Relaxed crystal structures

Ag2Si2O5 (Ccc2), relaxed in r2SCAN:
{"group": "Ccc2", "cell": {"a": 6.508, "b": 16.295, "c": 4.921}, "sites": [["Ag", "8d", 0.3396, 0.0595, 0.452], ["Si", "8d", 0.1429, 0.1625, -0.0247], ["O", "4c", 0.25, 0.25, 0.9172], ["O", "8d", 0.0681, 0.1586, 0.2935], ["O", "8d", 0.2933, 0.0874, 0.9175]]}

Ag2HfO3 (P6322), relaxed in r2SCAN:
{"group": "P6_322", "cell": {"a": 5.706, "c": 12.739}, "sites": [["Ag", "6g", 0.3199, 0, 0], ["Ag", "2c", "1/3", "2/3", 0.25], ["Hf", "2b", 0, 0, 0.25], ["Hf", "2d", "1/3", "2/3", 0.75], ["O", "12i", 0.3338, 0.0612, 0.161]]}
